Relaxed point defects in Zr9N17Li17 (R3m)

Each is one defect in a periodic cell, named by the atoms that it adds and removes. Nearby atoms may have rearranged, and its site needn't be the most stable one. Unless it was free, the lattice is the bulk crystal's, which may come from another functional.

One N vacancy (Li34N33Zr18), relaxed in r2SCAN:
85
Lattice="4.9294 8.5379 0 4.9294 -8.5379 0 4.9294 2.846 -10.8047" pbc="T T T"
Zr 9.857 3.781 -10.729
Zr 8.204 6.647 -10.739
Zr 11.513 6.649 -10.729
N 8.215 -2.877 -9.597
N 6.555 0.012 -9.601
N 9.862 -0.002 -9.622
N 8.196 2.855 -9.601
N 11.528 2.861 -9.597
N 6.573 5.663 -9.602
N 9.857 5.693 -9.559
N 8.241 8.552 -9.602
Li 8.248 -0.921 -8.747
Li 11.473 -0.932 -8.737
Li 6.518 1.929 -8.745
Li 9.852 1.855 -8.747
Li 8.172 4.738 -8.705
Li 11.534 4.725 -8.695
Li 9.842 7.63 -8.705
Li 9.881 -4.031 -8.6
Li 13.361 1.996 -8.6
Li 8.272 -2.831 -7.515
Li 6.598 -0.038 -7.514
Li 9.835 0.014 -7.456
Li 8.261 2.843 -7.514
Li 11.517 2.789 -7.515
Li 6.505 5.703 -7.512
Li 9.869 5.686 -7.478
Li 8.173 8.591 -7.512
N 6.576 -3.797 -6.614
N 4.916 -0.933 -6.609
N 8.213 -0.944 -6.624
N 9.854 1.898 -6.624
N 8.195 4.747 -6.609
N 6.566 7.593 -6.632
N 3.23 1.85 -6.549
N 4.942 4.815 -6.549
Zr 8.224 -4.748 -5.457
Zr 6.652 -1.858 -5.474
Zr 9.864 3.706 -5.474
Zr 8.15 6.678 -5.527
Zr 9.84 -1.896 -5.372
Zr 4.826 0.911 -5.363
Zr 11.491 0.964 -5.372
Zr 6.553 3.903 -5.363
Zr 8.257 0.925 -5.255
N 6.537 -5.675 -4.183
N 8.183 -2.824 -4.183
N 3.3 -0.024 -4.171
N 6.578 -0.014 -4.198
N 4.933 2.844 -4.219
N 8.23 2.849 -4.198
N 6.6 5.692 -4.171
N 9.841 0.01 -4.147
Li 6.541 1.916 -3.367
Li 8.184 -0.988 -3.279
Li 3.274 1.942 -3.321
Li 9.878 1.944 -3.279
Li 4.884 4.731 -3.321
Li 6.609 7.568 -3.302
Li 6.432 -3.713 -3.224
Li 4.928 -1.174 -3.194
Li 8.41 4.857 -3.194
Li 6.609 -5.636 -2.092
Li 8.185 -2.905 -2.092
Li 3.359 0.03 -2.105
Li 6.509 0.029 -2.105
Li 9.853 0.003 -2.075
Li 8.158 2.886 -2.105
Li 6.583 5.613 -2.105
Li 4.942 2.839 -2.042
N 4.932 -6.65 -1.205
N 3.227 -3.833 -1.159
N 6.632 -3.829 -1.154
N 1.638 -0.946 -1.22
N 4.933 -0.878 -1.159
N 8.225 -0.946 -1.205
N 3.285 1.898 -1.213
N 6.577 1.894 -1.209
N 4.928 4.744 -1.213
Zr 3.313 -1.913 -0.082
Zr 1.72 0.995 -0.107
Zr 8.131 0.997 -0.089
Zr 4.928 6.551 -0.107
Zr 4.933 -4.731 -0.044
Zr 6.564 -1.907 -0.044
